Relaxed structures: I4/mmm SrGa4(103) on P63/mmc Ru(10-10)

2 cells of SrGa4(103) on 6 of Ru(10-10), with [010] along [0001]; the film is strained by −3.1% and −4.6% in the plane and +3.6% along its normal. The learned potential PET-MAD placed the film on the substrate, for up to three pairs of terminations. DFT then relaxed up to 6 Å on each side of the interface, with the rest of the substrate held and the rest of the film rigid, and the same atoms of each slab alone.

The interface (40 Ga, 60 Ru and 10 Sr atoms), relaxed in r2SCAN+rVV10:
110
Lattice="0 4.2669 0 -16.195 0 0 0 0 38.4" pbc="T T F"
Ru -13.495 3.196 7.032
Ru -10.796 3.196 7.032
Ru -8.097 3.196 7.032
Ru -5.397 3.196 7.032
Ru -2.698 3.196 7.032
Ru 0.001 3.196 7.032
Ru -14.843 1.063 7.693
Ru -12.144 1.063 7.693
Ru -9.445 1.063 7.693
Ru -6.746 1.063 7.693
Ru -4.047 1.063 7.693
Ru -1.348 1.063 7.693
Ru -14.846 3.199 9.217
Ru -12.147 3.199 9.217
Ru -9.448 3.199 9.217
Ru -6.749 3.199 9.217
Ru -4.05 3.199 9.217
Ru -1.35 3.199 9.217
Ru -13.496 1.065 9.987
Ru -10.797 1.065 9.987
Ru -8.098 1.065 9.987
Ru -5.399 1.065 9.987
Ru -2.699 1.065 9.987
Ru 0 1.065 9.987
Ru -13.497 3.2 11.571
Ru -10.797 3.2 11.571
Ru -8.098 3.2 11.571
Ru -5.399 3.2 11.571
Ru -2.7 3.2 11.571
Ru -0.001 3.2 11.571
Ru -6.751 1.049 12.328
Ru -14.849 1.083 12.328
Ru -12.145 1.075 12.328
Ru -9.448 1.063 12.332
Ru -4.047 1.057 12.328
Ru -1.35 1.069 12.332
Ru -14.848 3.234 13.91
Ru -12.149 3.224 13.922
Ru -9.443 3.187 13.917
Ru -6.75 3.165 13.91
Ru -4.052 3.175 13.922
Ru -1.345 3.211 13.917
Ru -5.409 1.034 14.65
Ru -13.507 1.098 14.65
Ru -8.094 1.04 14.676
Ru -16.191 1.093 14.675
Ru -10.79 1.076 14.668
Ru -2.693 1.056 14.668
Ru -5.413 3.122 16.19
Ru -16.188 3.238 16.154
Ru -10.806 3.23 16.194
Ru -8.091 3.161 16.153
Ru -2.709 3.169 16.194
Ru -13.51 3.276 16.19
Ru -4.057 0.994 16.891
Ru -12.154 1.138 16.891
Ru -6.707 0.923 17.024
Ru -9.455 0.984 16.98
Ru -1.357 1.148 16.977
Ru -14.805 1.21 17.023
Ga -8.026 2.454 18.561
Ga -16.124 3.951 18.563
Ga -10.736 2.255 18.693
Ga -2.637 4.15 18.694
Sr -4.905 2.313 19.42
Sr -13.004 4.093 19.421
Ga -7.238 0.253 19.627
Ga -15.336 1.885 19.626
Ga -9.741 0.081 19.93
Ga -1.644 2.057 19.932
Ga -3.17 0.05 21.307
Ga -11.267 2.095 21.306
Ga -5.696 0.109 21.661
Ga -13.794 2.028 21.661
Sr -8.134 2.196 22.129
Sr -0.037 4.211 22.13
Ga -2.483 2.165 22.586
Ga -10.58 4.247 22.585
Ga -4.981 2.206 22.945
Ga -13.079 4.201 22.944
Ga -6.473 0.01 24.206
Ga -14.57 2.143 24.206
Ga -0.873 2.132 24.517
Ga -8.971 4.265 24.517
Sr -3.307 0.008 24.999
Sr -11.404 2.141 24.999
Ga -13.838 0.015 25.473
Ga -5.74 2.148 25.473
Ga -0.139 0.003 25.782
Ga -8.236 2.137 25.782
Ga -9.749 0.012 27.069
Ga -1.652 2.145 27.069
Ga -12.238 0.004 27.352
Ga -4.14 2.138 27.352
Sr -6.559 0.01 27.79
Sr -14.656 2.143 27.79
Ga -0.903 0.016 28.347
Ga -9 2.149 28.347
Ga -3.435 0.007 28.704
Ga -11.533 2.14 28.704
Ga -12.934 0.012 29.918
Ga -4.836 2.146 29.918
Ga -15.467 0.009 30.275
Ga -7.37 2.142 30.275
Sr -9.74 0.014 30.813
Sr -1.643 2.147 30.813
Ga -6.449 0.009 31.239
Ga -14.546 2.143 31.239
Ga -3.973 0.02 31.454
Ga -12.07 2.153 31.454

The strained slab of I4/mmm SrGa4(103) alone (40 Ga and 10 Sr atoms), relaxed in r2SCAN+rVV10:
50
Lattice="0 4.2669 0 -16.195 0 0 0 0 25.92" pbc="T T F"
Ga -2.769 0.004 6.385
Ga -10.866 2.138 6.385
Ga -0.305 0.004 6.707
Ga -8.403 2.138 6.707
Sr -13.159 0.004 7.122
Sr -5.062 2.137 7.122
Ga -7.426 0.004 7.644
Ga -15.524 2.138 7.644
Ga -9.947 0.004 8.031
Ga -1.85 2.138 8.031
Ga -3.23 0.005 9.161
Ga -11.327 2.139 9.161
Ga -5.756 0.003 9.542
Ga -13.853 2.137 9.542
Sr -0.101 0.004 10.174
Sr -8.198 2.138 10.174
Ga -10.653 0.006 10.594
Ga -2.555 2.139 10.594
Ga -13.147 0.004 10.842
Ga -5.049 2.138 10.842
Ga -6.514 0.01 12.172
Ga -14.611 2.144 12.172
Ga -0.914 2.132 12.483
Ga -9.012 4.265 12.483
Sr -3.348 0.008 12.964
Sr -11.445 2.142 12.964
Ga -13.879 0.015 13.439
Ga -5.781 2.148 13.439
Ga -0.18 0.004 13.748
Ga -8.277 2.137 13.748
Ga -9.79 0.012 15.034
Ga -1.692 2.146 15.034
Ga -12.279 0.005 15.318
Ga -4.181 2.138 15.318
Sr -6.6 0.01 15.756
Sr -14.697 2.144 15.756
Ga -0.944 0.016 16.313
Ga -9.041 2.15 16.313
Ga -3.476 0.007 16.669
Ga -11.574 2.141 16.669
Ga -12.975 0.013 17.884
Ga -4.877 2.146 17.884
Ga -15.508 0.009 18.241
Ga -7.41 2.143 18.241
Sr -9.781 0.014 18.779
Sr -1.684 2.148 18.779
Ga -6.489 0.01 19.205
Ga -14.587 2.143 19.205
Ga -4.013 0.02 19.419
Ga -12.111 2.154 19.419
